Relaxed structures: In0.1875Ga0.8125As0.25Sb0.75/In0.5Al0.125Ga0.375As0.6875Sb0.3125 on GaSb(001)

Each layer is strained to the substrate's lattice, and an alloy is one quasirandom cell.

Bulk In0.5Al0.125Ga0.375As0.6875Sb0.3125, strained in its (001) plane (2 Al, 11 As, 6 Ga, 8 In and 5 Sb atoms), relaxed in r2SCAN+rVV10:
32
Lattice="8.6394 0 0 0 8.6394 0 0 0 11.815" pbc="T T T"
In 4.292 0.04 0.635
Al 4.393 4.291 0.575
In 8.584 4.278 0.614
In 0.048 0.06 0.652
As 6.358 4.294 2.019
As 6.475 0.015 2.116
As 2.189 0.136 2.247
Sb 2.283 4.21 2.161
In 6.429 6.436 3.541
In 6.362 2.193 3.631
In 2.192 6.56 3.673
Ga 2.294 2.106 3.754
Sb 0.073 2.251 5.159
As 4.263 2.156 5.282
Sb 8.589 6.364 5.279
Sb 4.36 6.49 5.39
Ga 4.386 0.132 6.74
In 8.539 0.033 6.795
Ga 4.298 4.2 6.77
Al 0.021 4.262 6.865
As 6.462 4.191 8.107
As 6.346 0.127 8.225
As 2.178 4.291 8.198
Sb 2.257 0.003 8.29
Ga 6.442 2.189 9.578
In 6.433 6.454 9.563
Ga 2.191 2.271 9.653
Ga 2.208 6.346 9.65
As 8.617 2.17 10.862
As 4.343 2.271 10.97
As 0.088 6.48 10.969
As 4.238 6.375 11.076

A superlattice of the two layers (3 Al, 21 As, 26 Ga, 19 In and 27 Sb atoms), relaxed in r2SCAN:
96
Lattice="8.6394 0 0 0 8.6394 0 0 0 35.8502" pbc="T T T"
Ga 4.262 4.151 0.713
Ga 0.045 4.265 0.787
In 0.105 0.022 0.901
Ga 4.197 0.156 0.904
Sb 6.458 4.161 2.183
Sb 2.18 4.296 2.323
As 2.236 0.05 2.449
Sb 6.392 0.148 2.358
In 6.416 6.425 3.775
Ga 2.226 6.558 3.761
Ga 2.107 2.117 3.853
Ga 6.561 2.209 3.93
As 0.026 2.241 5.247
Sb 4.317 2.167 5.347
Sb 0.092 6.4 5.291
Sb 4.232 6.491 5.46
In 0.006 0.114 6.794
Ga 0.037 4.2 6.771
Ga 4.311 0.055 6.911
Ga 4.294 4.281 6.881
Sb 6.491 4.275 8.336
Sb 2.152 4.255 8.36
Sb 6.417 0.041 8.453
Sb 2.219 0.053 8.466
Ga 2.179 6.44 9.81
Ga 6.457 6.454 9.84
Ga 2.181 2.194 9.985
Ga 6.45 2.184 9.993
As 0.023 2.228 11.248
Sb 0.015 6.405 11.274
As 4.284 2.169 11.352
Sb 4.3 6.463 11.383
Ga 0.023 4.2 12.699
In 0.115 0.103 12.796
Ga 4.21 0.13 12.802
Ga 4.308 4.184 12.78
Sb 6.519 4.188 14.214
As 2.254 0.058 14.343
Sb 6.397 0.125 14.253
Sb 2.136 4.281 14.27
Ga 2.192 6.571 15.667
Ga 2.113 2.093 15.792
In 6.467 6.477 15.778
Ga 6.573 2.152 15.864
As 0.033 2.109 17.176
Sb 4.33 2.216 17.261
Sb 0.137 6.54 17.296
Sb 4.201 6.439 17.356
In 0.007 4.187 18.786
In 0.052 0.149 18.946
Al 4.369 4.291 18.85
In 4.3 0.049 18.982
As 6.404 4.28 20.2
As 6.496 0.04 20.412
Sb 2.275 4.199 20.43
As 2.18 0.166 20.542
In 6.46 6.414 21.751
In 6.366 2.226 21.882
In 2.171 6.566 21.913
Ga 2.301 2.116 22.034
Sb 0.072 2.27 23.402
As 4.273 2.168 23.523
Sb 8.585 6.359 23.516
Sb 4.37 6.487 23.581
Ga 4.389 0.126 24.944
In 8.534 0.037 25.003
Ga 4.298 4.213 24.976
Al 0.021 4.269 25.093
As 6.458 4.197 26.295
As 6.344 0.124 26.418
As 2.181 4.297 26.391
Sb 2.256 0.002 26.485
Ga 6.438 2.193 27.745
In 6.431 6.451 27.735
Ga 2.19 2.279 27.836
Ga 2.204 6.341 27.833
As 8.604 2.183 29.023
As 4.351 2.28 29.127
As 0.076 6.468 29.127
As 4.243 6.366 29.232
Al 4.411 4.291 30.544
In 4.29 0.038 30.564
In 0.035 0.054 30.584
In 8.549 4.281 30.601
As 6.464 0.007 32.032
As 6.339 4.299 32.04
As 2.181 0.123 32.136
Sb 2.281 4.204 32.073
In 6.396 6.486 33.519
Ga 2.271 2.087 33.618
In 6.344 2.136 33.585
In 2.205 6.556 33.555
Sb 0.093 2.199 35.054
As 4.193 2.093 35.164
Sb 8.621 6.404 35.162
Sb 4.302 6.526 35.347
